Relaxed structures from a DFT study of Zr(NEtMe)4 adsorbed on Ru(0001), with a quarter layer of O in hcp hollows (2×2)

They can include metastable forms and reference structures, such as a clean host or a free molecule. Learned potentials proposed many of the starting structures, and made any amorphous part.

A slab (C12H32N4O7Ru112Zr), relaxed in r2SCAN+rVV10 with the first 56 atoms held:
168
Lattice="14.2712 0 0 -7.1356 12.3592 0 0 0 31" pbc="T T F"
Ru 4.077 0.589 5
Ru 11.213 0.589 5
Ru -0.51 1.471 5
Ru 6.626 1.471 5
Ru 2.039 2.354 5
Ru 9.174 2.354 5
Ru 4.587 3.237 5
Ru 11.723 3.237 5
Ru 0 4.12 5
Ru 7.136 4.12 5
Ru 2.548 5.003 5
Ru 9.684 5.003 5
Ru -2.039 5.885 5
Ru 5.097 5.885 5
Ru 0.51 6.768 5
Ru 7.645 6.768 5
Ru -4.077 7.651 5
Ru 3.058 7.651 5
Ru -1.529 8.534 5
Ru 5.607 8.534 5
Ru 1.019 9.416 5
Ru 8.155 9.416 5
Ru -3.568 10.299 5
Ru 3.568 10.299 5
Ru -1.019 11.182 5
Ru 6.116 11.182 5
Ru -5.606 12.065 5
Ru 1.529 12.065 5
Ru 5.606 0.294 7.126
Ru 12.742 0.294 7.126
Ru 1.019 1.177 7.126
Ru 8.155 1.177 7.126
Ru 3.568 2.06 7.126
Ru 10.703 2.06 7.126
Ru -1.019 2.943 7.126
Ru 6.116 2.943 7.126
Ru 1.529 3.825 7.126
Ru 8.665 3.825 7.126
Ru 4.077 4.708 7.126
Ru 11.213 4.708 7.126
Ru -0.51 5.591 7.126
Ru 6.626 5.591 7.126
Ru 2.039 6.474 7.126
Ru 9.174 6.474 7.126
Ru -2.549 7.357 7.126
Ru 4.587 7.357 7.126
Ru 0 8.239 7.126
Ru 7.136 8.239 7.126
Ru -4.587 9.122 7.126
Ru 2.548 9.122 7.126
Ru -2.039 10.005 7.126
Ru 5.097 10.005 7.126
Ru 0.51 10.888 7.126
Ru 7.645 10.888 7.126
Ru -4.077 11.771 7.126
Ru 3.058 11.771 7.126
Ru 4.081 0.589 9.225
Ru 9.167 2.348 9.223
Ru -0.001 4.114 9.214
Ru 5.099 5.888 9.223
Ru -4.076 7.648 9.216
Ru 6.116 11.17 9.221
Ru 11.224 0.597 9.277
Ru 6.639 1.442 9.258
Ru -0.542 1.474 9.272
Ru 2.053 2.375 9.273
Ru 4.552 3.246 9.265
Ru 11.733 3.202 9.272
Ru 7.158 4.145 9.263
Ru 2.553 4.974 9.279
Ru 9.659 5.004 9.271
Ru -2.024 5.899 9.272
Ru 7.661 6.737 9.266
Ru 0.483 6.757 9.26
Ru 3.075 7.682 9.266
Ru -1.531 8.503 9.255
Ru 5.577 8.541 9.252
Ru 1.026 9.427 9.256
Ru 8.179 9.439 9.269
Ru -3.599 10.303 9.274
Ru 3.558 10.273 9.285
Ru -0.989 11.204 9.264
Ru -5.601 12.036 9.268
Ru 1.505 12.05 9.291
Ru 5.652 0.33 11.327
Ru 8.095 1.137 11.348
Ru 1.015 1.174 11.267
Ru 6.111 2.959 11.253
Ru 11.212 4.698 11.268
Ru 2.042 6.478 11.283
Ru 4.619 7.407 11.32
Ru -0.081 8.134 11.303
Ru 7.151 8.234 11.253
Ru 5.076 9.938 11.338
Ru -2.047 10.009 11.278
Ru 3.029 11.738 11.306
Ru 12.713 0.372 11.356
Ru 10.803 2.034 11.359
Ru 3.526 2.159 11.368
Ru -1.083 2.865 11.374
Ru 1.611 3.805 11.37
Ru 8.644 3.913 11.365
Ru 4.024 4.628 11.36
Ru 6.741 5.567 11.367
Ru -0.546 5.663 11.364
Ru 9.123 6.405 11.37
Ru -2.465 7.329 11.36
Ru -4.623 9.201 11.366
Ru 7.747 10.868 11.372
Ru -4.156 11.713 11.356
Ru 2.731 9.05 11.601
Ru 0.397 11.054 11.617
O 4.045 0.6 12.508
O 9.203 2.359 12.495
O -0.008 4.115 12.507
O 5.12 5.857 12.502
O -4.069 7.65 12.51
O 6.126 11.184 12.505
O 0.918 9.287 12.573
H -2.394 10.582 13.199
H 1.662 6.925 13.364
H -1.253 9.199 13.538
H 3.878 11.895 13.534
H 6.942 1.791 13.667
H 3.364 6.418 13.726
N 3.028 8.527 13.753
C -1.518 10.218 13.824
N -0.387 11.138 13.79
H 5.07 7.982 13.898
C 2.579 7.142 13.962
H 4.729 9.698 14.077
C 4.369 8.702 14.346
H 5.309 0.213 14.378
H 10.48 0.991 14.372
H 8.264 0.957 14.477
C 7.202 1.187 14.541
Zr 1.476 10.04 14.473
C 3.703 12.322 14.54
H -0.252 7.636 14.56
C -0.792 12.306 14.622
H 12.896 0.565 14.685
H -1.973 10.159 14.822
H 2.258 6.962 14.994
N 2.669 11.531 15.177
C 12.169 0.007 15.279
H 7.031 1.81 15.422
H 5.43 11.364 15.444
C -0.217 7.801 15.642
H -0.813 11.94 15.662
C 4.411 8.534 15.862
H -1.25 7.958 15.973
N 0.664 8.911 15.985
H 0.14 6.864 16.093
H 12.067 0.508 16.244
H 4.111 7.532 16.172
H 5.433 8.696 16.21
H 3.768 9.263 16.361
H 9.308 0.753 16.488
C 2.303 12.023 16.497
H 1.346 11.597 16.822
H 3.048 11.775 17.264
C 0.903 8.988 17.42
H 1.769 9.63 17.607
H 1.185 7.989 17.788
H -0.568 10.508 17.89
H -1.159 8.859 18.102
C -0.288 9.505 18.22
H -0.048 9.549 19.284

A slab (C12H32N4O7Ru112Zr), relaxed in r2SCAN+rVV10 with the first 56 atoms held:
168
Lattice="14.2712 0 0 -7.1356 12.3592 0 0 0 31" pbc="T T F"
Ru 4.077 0.589 5
Ru 11.213 0.589 5
Ru -0.51 1.471 5
Ru 6.626 1.471 5
Ru 2.039 2.354 5
Ru 9.174 2.354 5
Ru 4.587 3.237 5
Ru 11.723 3.237 5
Ru 0 4.12 5
Ru 7.136 4.12 5
Ru 2.548 5.003 5
Ru 9.684 5.003 5
Ru -2.039 5.885 5
Ru 5.097 5.885 5
Ru 0.51 6.768 5
Ru 7.645 6.768 5
Ru -4.077 7.651 5
Ru 3.058 7.651 5
Ru -1.529 8.534 5
Ru 5.607 8.534 5
Ru 1.019 9.416 5
Ru 8.155 9.416 5
Ru -3.568 10.299 5
Ru 3.568 10.299 5
Ru -1.019 11.182 5
Ru 6.116 11.182 5
Ru -5.606 12.065 5
Ru 1.529 12.065 5
Ru 5.606 0.294 7.126
Ru 12.742 0.294 7.126
Ru 1.019 1.177 7.126
Ru 8.155 1.177 7.126
Ru 3.568 2.06 7.126
Ru 10.703 2.06 7.126
Ru -1.019 2.943 7.126
Ru 6.116 2.943 7.126
Ru 1.529 3.825 7.126
Ru 8.665 3.825 7.126
Ru 4.077 4.708 7.126
Ru 11.213 4.708 7.126
Ru -0.51 5.591 7.126
Ru 6.626 5.591 7.126
Ru 2.039 6.474 7.126
Ru 9.174 6.474 7.126
Ru -2.549 7.357 7.126
Ru 4.587 7.357 7.126
Ru 0 8.239 7.126
Ru 7.136 8.239 7.126
Ru -4.587 9.122 7.126
Ru 2.548 9.122 7.126
Ru -2.039 10.005 7.126
Ru 5.097 10.005 7.126
Ru 0.51 10.888 7.126
Ru 7.645 10.888 7.126
Ru -4.077 11.771 7.126
Ru 3.058 11.771 7.126
Ru 4.082 0.588 9.222
Ru 9.167 2.349 9.221
Ru -0.002 4.116 9.213
Ru 5.098 5.891 9.223
Ru -4.076 7.649 9.217
Ru 6.115 11.171 9.225
Ru 11.225 0.601 9.278
Ru 6.641 1.444 9.252
Ru -0.544 1.476 9.272
Ru 2.054 2.373 9.269
Ru 4.554 3.245 9.264
Ru 11.731 3.205 9.273
Ru 7.158 4.146 9.264
Ru 2.557 4.971 9.27
Ru 9.659 5.005 9.273
Ru -2.026 5.901 9.274
Ru 7.661 6.738 9.267
Ru 0.479 6.763 9.256
Ru 3.075 7.682 9.277
Ru -1.53 8.504 9.258
Ru 5.576 8.537 9.257
Ru 1.028 9.423 9.256
Ru 8.18 9.439 9.269
Ru -3.599 10.302 9.272
Ru 3.558 10.27 9.291
Ru -0.986 11.203 9.259
Ru -5.6 12.036 9.266
Ru 1.505 12.048 9.287
Ru 5.664 0.33 11.316
Ru 8.092 1.138 11.343
Ru 1.016 1.175 11.264
Ru 6.113 2.957 11.251
Ru 11.21 4.7 11.27
Ru 2.032 6.474 11.278
Ru 4.614 7.408 11.334
Ru -0.081 8.146 11.314
Ru 7.152 8.233 11.256
Ru 5.083 9.944 11.338
Ru -2.04 10.019 11.272
Ru 3.032 11.748 11.304
Ru 12.712 0.383 11.358
Ru 10.796 2.039 11.361
Ru 3.527 2.156 11.366
Ru -1.083 2.871 11.373
Ru 1.611 3.797 11.355
Ru 8.64 3.911 11.369
Ru 4.03 4.627 11.357
Ru 6.742 5.568 11.367
Ru -0.55 5.667 11.357
Ru 9.124 6.407 11.371
Ru -2.462 7.336 11.367
Ru -4.619 9.201 11.369
Ru 7.753 10.871 11.369
Ru -4.152 11.711 11.355
Ru 2.744 9.053 11.634
Ru 0.419 11.029 11.611
O 4.051 0.598 12.503
O 9.181 2.352 12.508
O -0.001 4.123 12.503
O 5.12 5.852 12.504
O -4.068 7.65 12.513
O 6.142 11.211 12.497
O 0.927 9.261 12.619
H 2.264 5.908 13.117
H -2.247 10.705 13.077
H 3.403 12.186 13.484
N -0.262 11.256 13.739
N 3.217 8.777 13.842
H -1.229 9.396 13.78
H 1.056 7.079 13.854
C -1.481 10.455 13.89
H 5.878 0.786 13.957
C 1.994 6.548 14.006
H 5.346 8.741 13.951
H 4.63 10.357 14.005
H 7.648 0.818 14.076
H 4.09 6.884 14.194
C 6.756 0.242 14.323
C 4.492 9.329 14.32
C 3.157 7.414 14.423
C 10.493 0.152 14.543
H 10.14 1.191 14.528
Zr 1.461 10.043 14.526
H 1.809 5.759 14.74
H 11.534 0.135 14.892
H -3.08 9.91 15.202
C -2.295 10.667 15.159
H -2.767 11.649 15.169
H -1.045 8.023 15.28
N 2.484 11.642 15.291
H 6.68 0.185 15.416
H 4.53 9.3 15.42
H 3.141 7.526 15.517
H -1.66 10.563 16.041
H 0.042 6.92 16.102
N 0.672 8.92 16.052
C -0.393 7.931 16.154
H 8.919 0.803 16.549
C 2.201 12.146 16.63
H 2.51 9.427 16.965
H 1.411 11.532 17.08
H 11.314 0.496 17.186
C 1.595 8.858 17.176
H -2.062 7.32 17.37
H 1.905 7.823 17.381
C -1.23 8.024 17.426
H -1.64 9.025 17.566
H 3.861 11.181 17.643
C 3.412 12.173 17.556
H 1.172 9.273 18.1
H -0.643 7.77 18.31
H 10.257 0.149 18.554

A slab (C12H32N4O7Ru112Zr), relaxed in r2SCAN+rVV10 with the first 56 atoms held:
168
Lattice="14.2712 0 0 -7.1356 12.3592 0 0 0 31" pbc="T T F"
Ru 4.077 0.589 5
Ru 11.213 0.589 5
Ru -0.51 1.471 5
Ru 6.626 1.471 5
Ru 2.039 2.354 5
Ru 9.174 2.354 5
Ru 4.587 3.237 5
Ru 11.723 3.237 5
Ru 0 4.12 5
Ru 7.136 4.12 5
Ru 2.548 5.003 5
Ru 9.684 5.003 5
Ru -2.039 5.885 5
Ru 5.097 5.885 5
Ru 0.51 6.768 5
Ru 7.645 6.768 5
Ru -4.077 7.651 5
Ru 3.058 7.651 5
Ru -1.529 8.534 5
Ru 5.607 8.534 5
Ru 1.019 9.416 5
Ru 8.155 9.416 5
Ru -3.568 10.299 5
Ru 3.568 10.299 5
Ru -1.019 11.182 5
Ru 6.116 11.182 5
Ru -5.606 12.065 5
Ru 1.529 12.065 5
Ru 5.606 0.294 7.126
Ru 12.742 0.294 7.126
Ru 1.019 1.177 7.126
Ru 8.155 1.177 7.126
Ru 3.568 2.06 7.126
Ru 10.703 2.06 7.126
Ru -1.019 2.943 7.126
Ru 6.116 2.943 7.126
Ru 1.529 3.825 7.126
Ru 8.665 3.825 7.126
Ru 4.077 4.708 7.126
Ru 11.213 4.708 7.126
Ru -0.51 5.591 7.126
Ru 6.626 5.591 7.126
Ru 2.039 6.474 7.126
Ru 9.174 6.474 7.126
Ru -2.549 7.357 7.126
Ru 4.587 7.357 7.126
Ru 0 8.239 7.126
Ru 7.136 8.239 7.126
Ru -4.587 9.122 7.126
Ru 2.548 9.122 7.126
Ru -2.039 10.005 7.126
Ru 5.097 10.005 7.126
Ru 0.51 10.888 7.126
Ru 7.645 10.888 7.126
Ru -4.077 11.771 7.126
Ru 3.058 11.771 7.126
Ru 4.078 0.583 9.217
Ru 9.175 2.351 9.218
Ru 0.001 4.118 9.218
Ru 5.097 5.882 9.219
Ru -4.078 7.648 9.219
Ru 1.019 9.414 9.223
Ru 6.114 11.179 9.219
Ru 11.231 0.608 9.274
Ru 6.633 1.443 9.279
Ru -0.539 1.475 9.277
Ru 2.055 2.373 9.274
Ru 4.559 3.243 9.277
Ru 11.731 3.207 9.278
Ru 7.154 4.14 9.277
Ru 2.56 4.971 9.271
Ru 9.654 5.007 9.279
Ru -2.024 5.902 9.28
Ru 7.655 6.737 9.278
Ru 0.48 6.774 9.271
Ru 3.079 7.678 9.273
Ru -1.521 8.502 9.268
Ru 5.579 8.539 9.281
Ru 8.175 9.434 9.279
Ru -3.595 10.301 9.278
Ru 3.575 10.266 9.272
Ru -1.003 11.202 9.27
Ru -5.598 12.034 9.277
Ru 1.496 12.068 9.267
Ru 1.018 1.174 11.27
Ru 6.115 2.942 11.273
Ru 11.208 4.704 11.274
Ru 2.036 6.466 11.281
Ru 7.136 8.235 11.275
Ru -2.03 10.013 11.296
Ru 3.057 11.771 11.284
Ru 5.705 0.283 11.368
Ru 12.722 0.38 11.363
Ru 8.093 1.113 11.361
Ru 10.795 2.048 11.369
Ru 3.536 2.149 11.364
Ru -1.082 2.868 11.37
Ru 1.621 3.791 11.359
Ru 8.633 3.908 11.375
Ru 4.029 4.636 11.365
Ru 6.719 5.573 11.377
Ru -0.548 5.673 11.371
Ru 9.117 6.404 11.376
Ru -2.458 7.334 11.364
Ru 4.562 7.443 11.368
Ru -0.053 8.178 11.356
Ru 2.638 9.102 11.381
Ru -4.621 9.198 11.37
Ru 5.043 9.933 11.368
Ru 7.743 10.866 11.371
Ru 0.482 10.961 11.36
Ru -4.144 11.704 11.363
O 4.069 0.592 12.486
O 9.17 2.341 12.508
O 0.001 4.106 12.496
O 5.091 5.889 12.51
O -4.066 7.647 12.51
O 6.126 11.181 12.5
O 1.008 9.41 12.627
H 1.666 6.057 13.085
H -1.924 10.382 13.191
H 3.28 11.816 13.154
H -0.753 6.377 13.933
H -1.759 8.739 13.927
H 1.68 11.932 14.02
H 2.974 6.834 14.102
C 2.002 6.348 14.166
C -1.811 9.791 14.212
C 2.73 11.675 14.191
H 6.675 0.584 14.429
H 4.586 8.144 14.436
H 4.99 10.558 14.423
H 4.95 0.249 14.555
H 2.128 5.348 14.598
H -2.78 9.988 14.687
N 2.926 10.387 14.695
H 10.352 0.122 14.76
N 1.019 7.151 14.764
C -0.286 6.527 14.931
Zr 1.168 9.232 14.931
N -0.705 10.226 14.957
C 5.876 0.311 15.126
H 0.196 4.413 15.076
C 4.286 10.153 15.161
C 4.588 8.685 15.387
H -0.933 7.236 15.464
C -0.291 5.191 15.664
H -1.323 4.874 15.827
H 5.579 8.565 15.827
C -0.947 11.363 15.838
H 5.77 1.12 15.853
H 3.861 8.229 16.067
H 4.454 10.719 16.091
H -1.773 11.117 16.524
H -0.061 11.492 16.465
H 0.204 5.267 16.634
N 1.416 9.277 17
H 2.34 11.161 17.082
H 0.833 7.307 17.334
H -1.216 8.69 17.659
C 1.966 10.386 17.753
C 0.891 8.247 17.888
H 2.801 10.059 18.392
H 1.225 10.856 18.415
C -0.486 8.573 18.465
H 1.601 8.079 18.713
H -0.473 9.499 19.041
H -0.828 7.774 19.126

A slab (C12H32N4O7Ru112Zr), relaxed in r2SCAN+rVV10 with the first 56 atoms held:
168
Lattice="14.2712 0 0 -7.1356 12.3592 0 0 0 31" pbc="T T F"
Ru 4.077 0.589 5
Ru 11.213 0.589 5
Ru -0.51 1.471 5
Ru 6.626 1.471 5
Ru 2.039 2.354 5
Ru 9.174 2.354 5
Ru 4.587 3.237 5
Ru 11.723 3.237 5
Ru 0 4.12 5
Ru 7.136 4.12 5
Ru 2.548 5.003 5
Ru 9.684 5.003 5
Ru -2.039 5.885 5
Ru 5.097 5.885 5
Ru 0.51 6.768 5
Ru 7.645 6.768 5
Ru -4.077 7.651 5
Ru 3.058 7.651 5
Ru -1.529 8.534 5
Ru 5.607 8.534 5
Ru 1.019 9.416 5
Ru 8.155 9.416 5
Ru -3.568 10.299 5
Ru 3.568 10.299 5
Ru -1.019 11.182 5
Ru 6.116 11.182 5
Ru -5.606 12.065 5
Ru 1.529 12.065 5
Ru 5.606 0.294 7.126
Ru 12.742 0.294 7.126
Ru 1.019 1.177 7.126
Ru 8.155 1.177 7.126
Ru 3.568 2.06 7.126
Ru 10.703 2.06 7.126
Ru -1.019 2.943 7.126
Ru 6.116 2.943 7.126
Ru 1.529 3.825 7.126
Ru 8.665 3.825 7.126
Ru 4.077 4.708 7.126
Ru 11.213 4.708 7.126
Ru -0.51 5.591 7.126
Ru 6.626 5.591 7.126
Ru 2.039 6.474 7.126
Ru 9.174 6.474 7.126
Ru -2.549 7.357 7.126
Ru 4.587 7.357 7.126
Ru 0 8.239 7.126
Ru 7.136 8.239 7.126
Ru -4.587 9.122 7.126
Ru 2.548 9.122 7.126
Ru -2.039 10.005 7.126
Ru 5.097 10.005 7.126
Ru 0.51 10.888 7.126
Ru 7.645 10.888 7.126
Ru -4.077 11.771 7.126
Ru 3.058 11.771 7.126
Ru 4.079 0.584 9.218
Ru 9.173 2.352 9.215
Ru -0.002 4.116 9.214
Ru 5.097 5.881 9.216
Ru -4.076 7.649 9.221
Ru 1.017 9.412 9.219
Ru 6.116 11.18 9.217
Ru 11.231 0.608 9.277
Ru 6.637 1.442 9.267
Ru -0.541 1.475 9.271
Ru 2.052 2.38 9.261
Ru 4.559 3.247 9.265
Ru 11.733 3.21 9.277
Ru 7.15 4.134 9.277
Ru 2.554 4.976 9.276
Ru 9.654 5.003 9.276
Ru -2.023 5.907 9.273
Ru 7.651 6.736 9.277
Ru 0.478 6.774 9.273
Ru 3.08 7.669 9.27
Ru -1.53 8.528 9.301
Ru 5.581 8.538 9.274
Ru 8.173 9.431 9.279
Ru -3.58 10.301 9.294
Ru 3.58 10.269 9.272
Ru -1.014 11.188 9.287
Ru -5.594 12.033 9.266
Ru 1.504 12.07 9.277
Ru 5.694 0.289 11.347
Ru 1.023 1.175 11.273
Ru 3.53 2.14 11.335
Ru 6.11 2.927 11.294
Ru 11.21 4.707 11.271
Ru 2.037 6.473 11.268
Ru 7.133 8.232 11.273
Ru 3.062 11.767 11.271
Ru 12.705 0.376 11.366
Ru 8.103 1.104 11.364
Ru 10.803 2.039 11.369
Ru -1.081 2.88 11.367
Ru 1.62 3.813 11.364
Ru 8.64 3.903 11.364
Ru 4.013 4.645 11.361
Ru 6.711 5.573 11.37
Ru -0.54 5.678 11.362
Ru 9.099 6.388 11.362
Ru -2.468 7.326 11.364
Ru 4.562 7.433 11.37
Ru -0.048 8.161 11.358
Ru 2.663 9.095 11.358
Ru -4.628 9.198 11.367
Ru 5.042 9.935 11.368
Ru -2.035 10.037 11.43
Ru 7.729 10.864 11.366
Ru 0.501 10.972 11.357
Ru -4.146 11.704 11.364
O 9.186 2.347 12.495
O -0.001 4.126 12.501
O 5.09 5.868 12.51
O -4.107 7.617 12.488
O 1.058 9.388 12.473
O 6.114 11.184 12.504
O 4.057 0.617 12.614
H 1.193 1.101 13.141
H 6.228 2.669 13.244
H 4.508 2.92 13.724
N -1.974 10.309 13.684
H -0.149 11.384 13.71
H -1.409 7.598 13.832
H -3.576 9.002 13.986
H 8.137 10.613 13.988
C 5.481 2.678 14.149
C 1.272 1.008 14.319
C -0.678 10.63 14.301
H 1.089 3.156 14.399
H -0.021 9.768 14.411
H 2.751 2.574 14.529
C -2.647 9.254 14.491
H 8.17 0.719 14.634
H 0.226 0.808 14.58
Zr -2.909 12.123 14.641
H 5.834 3.541 14.727
N -5.022 12.301 14.662
C 1.718 2.367 14.813
H 8.134 2.468 14.778
C -1.85 7.986 14.758
N 5.497 1.468 14.876
C -5.724 11.053 14.912
H -2.519 7.219 15.152
C 7.966 1.541 15.326
H -0.8 11.049 15.321
H -5.051 10.318 15.359
H -1.045 8.137 15.479
H -2.926 9.671 15.475
H 7.711 11.203 15.605
C 6.555 1.46 15.892
H 1.657 2.396 15.904
H 8.698 1.494 16.135
H 6.446 0.558 16.497
H 6.395 2.303 16.582
N -2.987 11.75 16.722
H 2.327 0.381 16.981
H -1.432 10.332 17.001
H 4.04 2.134 17.292
C 3.221 0.15 17.564
C -2.125 10.949 17.574
C 3.802 1.452 18.111
H -2.719 10.266 18.199
H -1.519 11.56 18.259
H -4.239 11.876 18.404
H 4.717 1.279 18.681
H 3.085 1.945 18.772

The free adsorbate (C12H32N4Zr), relaxed in r2SCAN+rVV10:
49
C12H32N4Zr
Zr -0.291 -0.17 -0.162
C -0.835 -1.504 3.639
C -0.784 -1.921 2.171
N -1.496 -1.033 1.266
C -2.932 -1.071 1.418
H -0.421 -0.502 3.765
H -1.859 -1.499 4.014
H -0.259 -2.197 4.256
H -1.167 -2.951 2.073
H 0.272 -1.963 1.859
H -3.406 -0.486 0.628
H -3.318 -2.101 1.348
H -3.271 -0.663 2.38
C 2.961 2.181 0.204
C 1.504 2.142 -0.251
N 0.599 1.488 0.676
C 0.374 2.229 1.895
H 3.323 1.173 0.415
H 3.071 2.775 1.112
H 3.597 2.627 -0.563
H 1.163 3.171 -0.46
H 1.452 1.616 -1.221
H 1.27 2.295 2.528
H -0.407 1.744 2.484
H 0.048 3.26 1.686
C 3.427 -2.004 -0.237
C 2.486 -1.385 -1.269
N 1.08 -1.503 -0.936
C 0.559 -2.849 -1.092
H 3.255 -3.075 -0.126
H 3.28 -1.534 0.738
H 4.47 -1.865 -0.531
H 2.731 -0.324 -1.375
H 2.673 -1.845 -2.252
H 1.038 -3.583 -0.428
H 0.676 -3.21 -2.125
H -0.514 -2.873 -0.862
C -2.038 2.9 -2.013
C -2.39 1.583 -1.327
N -1.528 0.466 -1.677
C -1.665 0.022 -3.046
H -2.141 2.825 -3.097
H -1.007 3.178 -1.787
H -2.696 3.702 -1.672
H -3.441 1.326 -1.542
H -2.337 1.736 -0.238
H -1.326 0.769 -3.777
H -2.712 -0.217 -3.286
H -1.07 -0.879 -3.206

A slab (C12H32N4O7Ru112Zr), relaxed in rev-vdW-DF2 with the first 56 atoms held:
168
Lattice="14.3468 0 0 -7.1734 12.4247 0 0 0 31.1643" pbc="T T F"
Ru 4.099 0.592 5.027
Ru 11.272 0.592 5.027
Ru -0.513 1.479 5.027
Ru 6.661 1.479 5.027
Ru 2.05 2.366 5.027
Ru 9.223 2.366 5.027
Ru 4.611 3.254 5.027
Ru 11.785 3.254 5.027
Ru 0 4.142 5.027
Ru 7.174 4.142 5.027
Ru 2.562 5.029 5.027
Ru 9.735 5.029 5.027
Ru -2.05 5.916 5.027
Ru 5.124 5.916 5.027
Ru 0.513 6.804 5.027
Ru 7.686 6.804 5.027
Ru -4.099 7.692 5.027
Ru 3.074 7.692 5.027
Ru -1.537 8.579 5.027
Ru 5.637 8.579 5.027
Ru 1.024 9.466 5.027
Ru 8.198 9.466 5.027
Ru -3.587 10.354 5.027
Ru 3.587 10.354 5.027
Ru -1.024 11.241 5.027
Ru 6.148 11.241 5.027
Ru -5.636 12.129 5.027
Ru 1.537 12.129 5.027
Ru 5.636 0.296 7.164
Ru 12.809 0.296 7.164
Ru 1.024 1.183 7.164
Ru 8.198 1.183 7.164
Ru 3.587 2.071 7.164
Ru 10.76 2.071 7.164
Ru -1.024 2.959 7.164
Ru 6.148 2.959 7.164
Ru 1.537 3.845 7.164
Ru 8.711 3.845 7.164
Ru 4.099 4.733 7.164
Ru 11.272 4.733 7.164
Ru -0.513 5.621 7.164
Ru 6.661 5.621 7.164
Ru 2.05 6.508 7.164
Ru 9.223 6.508 7.164
Ru -2.562 7.396 7.164
Ru 4.611 7.396 7.164
Ru 0 8.283 7.164
Ru 7.174 8.283 7.164
Ru -4.611 9.17 7.164
Ru 2.561 9.17 7.164
Ru -2.05 10.058 7.164
Ru 5.124 10.058 7.164
Ru 0.513 10.946 7.164
Ru 7.686 10.946 7.164
Ru -4.099 11.833 7.164
Ru 3.074 11.833 7.164
Ru 4.102 0.592 9.273
Ru 11.281 0.599 9.326
Ru -0.544 1.482 9.319
Ru 6.673 1.452 9.304
Ru 2.063 2.386 9.32
Ru 9.217 2.362 9.272
Ru 11.794 3.222 9.319
Ru 4.578 3.263 9.312
Ru -0.002 4.136 9.266
Ru 7.194 4.166 9.31
Ru 2.566 5.003 9.327
Ru 9.712 5.03 9.319
Ru -2.036 5.929 9.32
Ru 5.125 5.919 9.271
Ru 0.487 6.795 9.309
Ru 7.701 6.775 9.313
Ru -4.098 7.689 9.267
Ru 3.09 7.722 9.316
Ru -1.538 8.55 9.303
Ru 5.609 8.586 9.299
Ru 1.031 9.477 9.307
Ru 8.221 9.488 9.316
Ru 3.575 10.329 9.332
Ru -3.617 10.358 9.321
Ru 6.149 11.231 9.27
Ru -0.996 11.262 9.313
Ru -5.631 12.102 9.315
Ru 1.514 12.113 9.338
Ru 1.02 1.181 11.329
Ru 6.143 2.975 11.316
Ru 11.271 4.724 11.331
Ru 2.052 6.512 11.344
Ru 7.188 8.279 11.316
Ru -2.059 10.064 11.34
Ru 5.68 0.334 11.383
Ru 12.78 0.372 11.416
Ru 8.139 1.145 11.405
Ru 10.856 2.045 11.418
Ru 3.545 2.168 11.428
Ru -1.087 2.883 11.433
Ru 1.617 3.826 11.429
Ru 8.69 3.931 11.425
Ru 4.047 4.655 11.418
Ru 6.773 5.598 11.426
Ru -0.548 5.691 11.424
Ru 9.172 6.442 11.429
Ru -2.481 7.369 11.419
Ru 4.644 7.446 11.378
Ru -0.077 8.183 11.365
Ru -4.647 9.248 11.426
Ru 5.104 9.994 11.397
Ru 7.784 10.927 11.431
Ru -4.176 11.779 11.415
Ru 3.042 11.798 11.369
Ru 2.745 9.101 11.664
Ru 0.401 11.112 11.679
O 4.067 0.605 12.575
O 9.25 2.371 12.562
O -0.008 4.138 12.574
O 5.146 5.891 12.569
O -4.09 7.691 12.576
O 0.927 9.341 12.643
O 6.159 11.246 12.572
H -2.402 10.627 13.248
H 1.686 6.966 13.447
H -1.247 9.238 13.611
H 3.89 11.991 13.648
H 6.965 1.793 13.744
H 3.402 6.47 13.818
N 3.046 8.586 13.837
C -1.522 10.264 13.89
N -0.394 11.191 13.872
H 5.103 8.056 13.957
C 2.605 7.194 14.051
H 4.746 9.778 14.153
H 5.32 0.204 14.442
C 4.395 8.77 14.422
H 10.539 1.017 14.521
H 8.288 0.964 14.587
C 7.216 1.189 14.631
H -0.263 7.679 14.632
Zr 1.489 10.109 14.551
C -0.813 12.364 14.699
C 3.72 12.4 14.67
H 12.961 0.574 14.828
H -2.002 10.208 14.887
H 2.283 7.015 15.093
N 2.671 11.605 15.294
C 12.228 -0.001 15.413
H 7.022 1.818 15.514
H 5.456 11.411 15.557
C -0.215 7.846 15.721
H -0.846 11.995 15.748
C 4.457 8.588 15.94
H -1.252 8.001 16.069
N 0.669 8.962 16.056
H 0.151 6.904 16.174
H 4.176 7.571 16.247
H 5.489 8.765 16.278
H 12.13 0.481 16.397
H 3.806 9.308 16.46
H 9.344 0.774 16.605
C 2.293 12.099 16.615
H 1.324 11.677 16.934
H 3.036 11.847 17.395
C 0.922 9.041 17.494
H 1.797 9.685 17.674
H 1.207 8.035 17.863
H -0.55 10.573 17.985
H -1.144 8.911 18.204
C -0.264 9.561 18.311
H -0.006 9.603 19.38
